Relaxed structures from a DFT study of Cu substituting for Sc at the Σ5 (210)[001] symmetric tilt grain boundary in L12 Al3Sc

They can include metastable forms and reference structures, such as a clean host or a free molecule. Learned potentials proposed many of the starting structures, and made any amorphous part.

A slab (Al126CuSc41), relaxed in r2SCAN with the first 24 atoms held:
168
Lattice="12.2598 0 0 0 9.1379 0 0 0 38.92" pbc="T T F"
Al 0.001 6.84 17.536
Al 4.088 6.84 17.536
Al 8.174 6.84 17.536
Al 2.044 8.568 18.208
Al 6.131 8.568 18.208
Al 10.217 8.568 18.208
Sc 0.001 3.914 18.576
Sc 4.088 3.914 18.576
Sc 8.174 3.914 18.576
Al 2.044 6.105 19.265
Al 6.131 6.105 19.265
Al 10.217 6.105 19.265
Al 2.044 1.536 19.653
Al 6.131 1.536 19.653
Al 10.217 1.536 19.653
Sc 0.001 8.483 20.342
Sc 4.088 8.483 20.342
Sc 8.174 8.483 20.342
Al 2.044 3.999 20.71
Al 6.131 3.999 20.71
Al 10.217 3.999 20.71
Al 0.001 2.271 21.382
Al 4.088 2.271 21.382
Al 8.174 2.271 21.382
Al 2.038 7.719 6.491
Al 6.124 7.719 6.491
Al 10.211 7.719 6.492
Sc 4.083 0.463 7.273
Sc 8.169 0.463 7.273
Sc 12.256 0.463 7.273
Al 2.037 5.132 7.479
Al 6.124 5.132 7.479
Al 10.21 5.132 7.479
Al 4.082 6.81 8.111
Al 8.169 6.81 8.111
Al 12.255 6.81 8.111
Al 2.041 2.309 8.267
Al 6.128 2.309 8.267
Al 10.214 2.309 8.267
Al 2.04 8.657 9.119
Al 6.126 8.657 9.119
Al 10.213 8.657 9.119
Sc 4.083 4.129 9.238
Sc 8.169 4.129 9.239
Sc 12.256 4.129 9.238
Al 4.083 1.378 10.037
Al 8.17 1.378 10.037
Al 12.256 1.378 10.037
Al 2.039 5.965 10.127
Al 6.126 5.965 10.127
Al 10.212 5.965 10.127
Al 2.04 3.198 11.014
Al 6.127 3.198 11.014
Al 10.213 3.198 11.014
Sc 4.083 7.788 11.018
Sc 8.169 7.788 11.018
Sc 12.256 7.788 11.018
Al 2.041 0.476 11.905
Al 6.127 0.476 11.906
Al 10.214 0.476 11.905
Al 4.083 5.046 11.952
Al 8.17 5.046 11.952
Al 12.256 5.046 11.951
Sc 4.084 2.299 12.838
Sc 8.17 2.299 12.838
Sc 12.257 2.299 12.838
Al 2.041 6.865 12.859
Al 6.128 6.866 12.859
Al 10.214 6.865 12.859
Al 2.041 4.128 13.799
Al 6.128 4.128 13.799
Al 10.215 4.128 13.798
Al 4.084 8.695 13.765
Al 8.17 8.695 13.765
Al 12.257 8.695 13.765
Al 2.04 1.369 14.644
Al 6.127 1.369 14.644
Al 10.214 1.369 14.644
Sc 4.084 5.964 14.721
Sc 8.171 5.964 14.72
Sc 12.258 5.964 14.721
Al -0.001 3.231 15.618
Al 4.085 3.231 15.619
Al 8.173 3.231 15.619
Al 2.041 7.78 15.587
Al 6.127 7.781 15.586
Al 10.214 7.78 15.587
Sc 0 0.466 16.505
Sc 4.086 0.467 16.506
Sc 8.173 0.466 16.506
Al 2.042 5.036 16.596
Al 6.129 5.037 16.596
Al 10.215 5.036 16.596
Al 2.043 2.369 17.192
Al 6.13 2.369 17.192
Al 10.217 2.369 17.192
Al 2.046 6.945 21.726
Al 6.13 6.942 21.729
Al 10.215 6.944 21.726
Al 2.046 0.471 22.32
Al 6.129 0.469 22.326
Al 10.213 0.471 22.321
Sc 0 5.041 22.414
Sc 4.088 5.041 22.407
Sc 8.172 5.04 22.407
Al 2.046 3.214 23.328
Al 6.128 3.216 23.336
Al 10.209 3.214 23.328
Al -0.001 7.808 23.296
Al 4.088 7.803 23.304
Al 8.17 7.804 23.304
Sc 4.08 1.393 24.209
Sc 8.175 1.393 24.209
Sc 12.258 1.405 24.187
Al 2.047 5.949 24.274
Al 6.127 5.939 24.277
Al 10.208 5.948 24.274
Al 8.165 4.135 25.15
Al 12.257 4.133 25.147
Al 2.033 8.702 25.137
Al 6.128 8.695 25.12
Al 10.223 8.702 25.137
Al 4.09 4.134 25.151
Sc 12.258 6.861 26.047
Al 2.042 2.3 26.055
Al 6.127 2.305 26.058
Al 10.213 2.299 26.055
Sc 4.083 6.874 26.094
Sc 8.171 6.874 26.094
Al 12.257 0.474 26.95
Al 4.069 0.48 26.974
Al 8.184 0.478 26.975
Al 2.031 5.07 27.015
Al 6.128 5.05 27.015
Al 10.224 5.071 27.015
Sc 4.076 3.241 27.893
Sc 8.176 3.24 27.893
Sc 12.257 3.237 27.863
Al 6.127 7.755 27.917
Al 1.959 7.808 27.969
Al 10.296 7.808 27.97
Al 2.064 1.408 28.753
Al 6.127 1.402 28.796
Al 10.19 1.404 28.753
Al 4.065 5.949 28.9
Al 8.189 5.949 28.9
Al 12.256 6.028 28.91
Cu -0.001 0.098 29.454
Sc 4.096 8.679 29.691
Sc 8.157 8.678 29.692
Al 2.021 4.093 29.778
Al 6.126 4.077 29.806
Al 10.231 4.091 29.778
Al 1.944 6.919 30.624
Al 10.31 6.914 30.626
Al 12.257 2.274 30.707
Al 6.127 6.836 30.671
Al 4.057 2.206 30.795
Al 8.196 2.205 30.792
Al 1.895 0.446 31.323
Al 10.358 0.444 31.319
Al 6.124 0.558 31.436
Sc 4.016 4.972 31.638
Sc 8.234 4.972 31.634
Sc 12.256 4.986 31.659
Al 1.979 3.04 32.393
Al 10.27 3.04 32.391
Al 6.128 3.143 32.417

A slab (Al126CuSc41), relaxed in r2SCAN with the first 24 atoms held:
168
Lattice="12.2598 0 0 0 9.1379 0 0 0 38.92" pbc="T T F"
Al 0.001 6.84 17.536
Al 4.088 6.84 17.536
Al 8.174 6.84 17.536
Al 2.044 8.568 18.208
Al 6.131 8.568 18.208
Al 10.217 8.568 18.208
Sc 0.001 3.914 18.576
Sc 4.088 3.914 18.576
Sc 8.174 3.914 18.576
Al 2.044 6.105 19.265
Al 6.131 6.105 19.265
Al 10.217 6.105 19.265
Al 2.044 1.536 19.653
Al 6.131 1.536 19.653
Al 10.217 1.536 19.653
Sc 0.001 8.483 20.342
Sc 4.088 8.483 20.342
Sc 8.174 8.483 20.342
Al 2.044 3.999 20.71
Al 6.131 3.999 20.71
Al 10.217 3.999 20.71
Al 0.001 2.271 21.382
Al 4.088 2.271 21.382
Al 8.174 2.271 21.382
Al 2.038 7.721 6.491
Al 6.124 7.72 6.491
Al 10.211 7.721 6.491
Sc 4.082 0.464 7.273
Sc 8.169 0.464 7.273
Sc 12.256 0.464 7.273
Al 2.037 5.134 7.479
Al 6.124 5.134 7.479
Al 10.21 5.134 7.479
Al 4.082 6.812 8.111
Al 8.169 6.812 8.111
Al 12.255 6.812 8.111
Al 2.041 2.31 8.267
Al 6.128 2.31 8.267
Al 10.214 2.31 8.267
Al 2.04 8.659 9.119
Al 6.126 8.659 9.119
Al 10.213 8.659 9.119
Sc 4.083 4.131 9.238
Sc 8.169 4.131 9.238
Sc 12.256 4.131 9.238
Al 4.083 1.379 10.037
Al 8.17 1.379 10.037
Al 12.256 1.379 10.037
Al 2.039 5.966 10.127
Al 6.126 5.966 10.127
Al 10.212 5.966 10.127
Al 2.04 3.2 11.014
Al 6.127 3.199 11.014
Al 10.213 3.199 11.014
Sc 4.083 7.79 11.018
Sc 8.169 7.79 11.018
Sc 12.256 7.79 11.018
Al 2.041 0.478 11.905
Al 6.127 0.477 11.906
Al 10.214 0.478 11.905
Al 4.083 5.047 11.952
Al 8.17 5.047 11.952
Al 12.256 5.047 11.951
Sc 4.084 2.3 12.838
Sc 8.171 2.3 12.838
Sc 12.257 2.3 12.838
Al 2.041 6.867 12.859
Al 6.128 6.867 12.858
Al 10.214 6.867 12.858
Al 2.041 4.129 13.798
Al 6.128 4.129 13.799
Al 10.214 4.129 13.798
Al 4.084 8.696 13.765
Al 8.17 8.696 13.765
Al 12.257 8.696 13.765
Al 2.04 1.371 14.644
Al 6.127 1.37 14.644
Al 10.214 1.371 14.645
Sc 4.084 5.965 14.72
Sc 8.171 5.965 14.72
Sc 12.257 5.965 14.721
Al -0.001 3.232 15.618
Al 4.085 3.232 15.619
Al 8.173 3.232 15.619
Al 2.041 7.781 15.586
Al 6.127 7.782 15.586
Al 10.214 7.781 15.586
Sc 0 0.467 16.505
Sc 4.086 0.467 16.506
Sc 8.173 0.467 16.506
Al 2.042 5.037 16.596
Al 6.129 5.038 16.596
Al 10.215 5.037 16.596
Al 2.043 2.37 17.192
Al 6.13 2.37 17.192
Al 10.217 2.369 17.192
Al 2.042 6.943 21.726
Al 6.13 6.942 21.727
Al 10.217 6.943 21.726
Al 2.042 0.469 22.322
Al 6.129 0.471 22.324
Al 10.216 0.469 22.323
Sc -0.001 5.04 22.414
Sc 4.088 5.042 22.407
Sc 8.172 5.041 22.408
Al 2.043 3.217 23.33
Al 6.127 3.217 23.336
Al 10.211 3.217 23.331
Al -0.001 7.808 23.303
Al 4.084 7.805 23.3
Al 8.175 7.805 23.3
Sc 4.075 1.397 24.2
Sc 8.179 1.397 24.2
Sc 12.258 1.407 24.189
Al 6.127 5.94 24.274
Al 2.042 5.95 24.277
Al 10.212 5.95 24.277
Al 2.028 8.704 25.135
Al 6.128 8.701 25.112
Al 10.227 8.704 25.136
Al 4.083 4.131 25.151
Al 8.172 4.131 25.15
Al 12.258 4.136 25.155
Al 2.034 2.301 26.063
Al 6.127 2.305 26.051
Al 10.22 2.3 26.063
Sc 4.084 6.873 26.081
Sc 8.171 6.873 26.082
Sc 12.258 6.872 26.075
Al 4.076 0.484 26.957
Al 8.177 0.484 26.958
Al 12.256 0.465 27.025
Al 6.128 5.039 27
Al 2.037 5.076 27.023
Al 10.218 5.077 27.023
Sc 4.074 3.23 27.9
Sc 8.179 3.229 27.9
Sc 12.256 3.258 27.873
Al 6.127 7.757 27.884
Al 1.981 7.819 27.966
Al 10.275 7.819 27.966
Al 2.006 1.373 28.761
Al 6.127 1.402 28.774
Al 10.246 1.371 28.76
Al 4.094 5.941 28.88
Al 8.16 5.941 28.881
Al 12.257 6.088 28.934
Sc 4.126 8.692 29.65
Sc 8.126 8.691 29.652
Al 2.021 4.102 29.777
Al 6.127 4.059 29.803
Al 10.233 4.102 29.779
Al 12.256 2.185 30.644
Al 6.127 6.829 30.651
Al 2.111 6.863 30.653
Al 10.144 6.861 30.657
Al 4.05 2.187 30.807
Al 8.202 2.185 30.808
Cu 12.257 7.99 31.005
Al 1.935 0.42 31.319
Al 10.315 0.419 31.317
Al 6.124 0.551 31.425
Sc 4.052 4.945 31.639
Sc 8.2 4.944 31.641
Sc 12.256 5.038 31.646
Al 1.952 3.049 32.37
Al 10.3 3.048 32.369
Al 6.124 3.111 32.417
